Relaxed surfaces of Mg8ReHg3S12 (P1)

Miller indices refer to the conventional cell with roughly a = 7.0 Å, b = 7.0 Å, c = 12.8 Å, alpha = 100.5°, beta = 100.5°, gamma = 109.6°. A slab's termination, or an adsorbate's site, needn't be the most stable one. Unless it was free, the lattice is the bulk crystal's, which may come from another functional.

A (010) slab (6 Hg, 16 Mg, 2 Re and 24 S atoms, net moment 2 μB), relaxed in r2SCAN with the first 18 atoms held:
48
Lattice="7.0093 0 0 -2.3045 12.5565 0 0 0 27.0265" pbc="T T F"
Mg 4.684 0.896 11.25
S 4.665 9.327 11.555
Hg -1.117 11.607 11.835
S 1.167 7.463 11.986
Mg 2.339 9.575 12.325
S 4.768 5.476 12.508
Mg -1.119 7.62 12.81
S 1.265 3.359 13.088
Hg 2.363 5.656 13.378
S 4.674 1.402 13.648
Hg 5.87 3.656 13.942
S -1.084 12.079 14.355
Mg 2.393 1.686 14.48
S 2.342 10.197 14.707
Mg 3.558 12.311 15.01
S -1.162 8.216 15.197
Re 0.043 10.29 15.669
S 2.39 6.363 15.844
S -0.088 12.132 7.135
Hg 4.609 0.802 7.507
Mg 0.129 0.043 8.105
S 3.537 10.144 8.187
S -0.343 8.441 8.606
Mg 0.938 10.653 8.63
S 3.571 6.668 9.088
S 0.092 4.512 9.315
Re 4.578 8.616 9.36
Mg 1.061 6.6 9.72
S 3.586 2.592 9.924
Mg 4.881 4.584 10.194
S 0 0.749 10.461
Mg 1.302 2.898 10.639
S 1.272 11.257 10.982
Mg 3.514 8.474 16.131
S 5.723 4.443 16.385
Mg 0.082 6.459 16.611
S 2.241 2.377 16.758
Mg -0.064 2.498 17.112
Mg 3.335 4.464 17.235
S 5.666 0.509 17.299
S -0.138 11.018 17.825
Mg 4.485 11.237 18.191
S 3.504 9.119 18.458
Mg 1.145 9.148 18.648
S 0.268 6.998 18.971
Hg 5.12 6.154 19.415
Hg 3.1 0.979 19.506
S 3.304 4.77 19.612

A (101) slab (18 Hg, 48 Mg, 6 Re and 72 S atoms), relaxed in r2SCAN with the first 66 atoms held:
144
Lattice="14.08 0 0 0.0086 15.6337 0 0 0 29.7547" pbc="T T F"
Hg 3.548 4.731 11.634
Hg 10.588 4.731 11.634
Hg 1.271 9.817 11.725
Hg 8.311 9.817 11.725
Mg 5.878 15.072 11.686
Mg 12.918 15.072 11.686
S 4.693 13.008 12.278
S 11.733 13.008 12.278
S 2.329 2.613 12.417
S 9.369 2.613 12.417
S 7.009 7.71 12.368
S 14.049 7.71 12.368
Mg 4.737 8.416 12.918
Mg 11.777 8.416 12.918
Mg 2.375 13.507 12.94
Mg 9.415 13.507 12.94
Mg 0.004 3.109 12.982
Mg 7.044 3.109 12.982
S 5.818 1.054 13.555
S 12.858 1.054 13.555
S 3.511 6.401 13.585
S 10.551 6.401 13.585
S 1.197 11.499 13.671
S 8.237 11.499 13.671
Mg 5.908 12.034 14.18
Mg 12.948 12.034 14.18
Mg 3.518 1.559 14.268
Mg 10.558 1.559 14.268
Mg 1.188 6.758 14.259
Mg 8.228 6.758 14.259
S 4.682 10.003 14.776
S 11.722 10.003 14.776
S 2.4 15.092 14.825
S 9.44 15.092 14.825
S 0.103 4.656 14.87
S 7.143 4.656 14.87
Re 0.132 0.105 15.356
Re 7.172 0.105 15.356
Hg 4.719 5.21 15.505
Hg 11.759 5.21 15.505
Mg 2.382 10.417 15.518
Mg 9.422 10.417 15.518
S 1.296 8.313 16.14
S 8.336 8.313 16.14
S 6.055 13.631 16.054
S 13.095 13.631 16.054
S 3.503 3.047 16.195
S 10.543 3.047 16.195
Hg 5.916 8.906 16.743
Hg 12.956 8.906 16.743
Mg 1.198 3.613 16.794
Mg 8.238 3.613 16.794
Hg 3.639 13.992 16.834
Hg 10.679 13.992 16.834
S 0.012 1.549 17.386
S 7.052 1.549 17.386
S 4.697 6.787 17.526
S 11.737 6.787 17.526
S 2.337 11.884 17.477
S 9.377 11.884 17.477
Mg 4.735 2.048 18.049
Mg 11.775 2.048 18.049
Mg 0.065 12.59 18.026
Mg 7.105 12.59 18.026
Mg 2.372 7.283 18.091
Mg 9.412 7.283 18.091
S 6.716 13.739 7.114
S 13.756 13.739 7.114
S 4.578 3.546 7.293
S 11.618 3.546 7.293
Mg 2.4 3.552 8.179
Mg 9.44 3.552 8.179
Mg 4.811 14.296 8.217
Mg 11.851 14.296 8.217
S 0.95 1.745 8.279
S 7.99 1.745 8.279
S 6.33 7.191 8.391
S 13.37 7.191 8.391
Mg 4.689 5.534 8.509
Mg 11.729 5.534 8.509
S 3.196 12.423 8.589
S 10.236 12.423 8.589
Mg 5.813 2.418 9.024
Mg 12.853 2.418 9.024
Mg 0.823 13.107 8.992
Mg 7.863 13.107 8.992
Mg 5.44 9.058 9.371
Mg 12.48 9.058 9.371
S 2.456 5.643 9.521
S 9.496 5.643 9.521
S 4.619 0.447 9.868
S 11.659 0.447 9.868
S 6.788 10.99 9.955
S 13.828 10.99 9.955
Re 4.63 11.891 10.233
Re 11.67 11.891 10.233
Hg 2.111 1.012 10.328
Hg 9.151 1.012 10.328
Mg 0.248 6.218 10.387
Mg 7.288 6.218 10.387
S 6.009 4.152 10.934
S 13.049 4.152 10.934
S 3.714 9.597 10.977
S 10.754 9.597 10.977
S 1.081 14.402 11.114
S 8.121 14.402 11.114
S 5.888 10.566 18.638
S 12.928 10.566 18.638
S 3.546 0.054 18.788
S 10.586 0.054 18.788
S 1.17 5.159 18.769
S 8.21 5.159 18.769
Mg 1.178 0.445 19.26
Mg 8.218 0.445 19.26
Mg 3.605 10.869 19.366
Mg 10.645 10.869 19.366
Mg 5.895 5.975 19.513
Mg 12.935 5.975 19.513
S 4.568 3.788 19.903
S 11.608 3.788 19.903
S 2.346 8.82 19.916
S 9.386 8.82 19.916
S 0.024 14.098 19.967
S 7.064 14.098 19.967
Mg 4.7 14.235 20.392
Mg 11.74 14.235 20.392
Re 2.414 4.15 20.453
Re 9.454 4.15 20.453
S 1.419 2.305 21.027
S 8.459 2.305 21.027
Hg 6.721 9.67 21.21
Hg 13.761 9.67 21.21
S 3.64 12.332 21.331
S 10.68 12.332 21.331
Mg 3.544 7.514 21.424
Mg 10.584 7.514 21.424
S 5.882 7.331 21.506
S 12.922 7.331 21.506
Hg 1.204 11.795 21.479
Hg 8.244 11.795 21.479
Hg 4.876 0.981 22.132
Hg 11.916 0.981 22.132
S 2.351 5.468 22.183
S 9.391 5.468 22.183
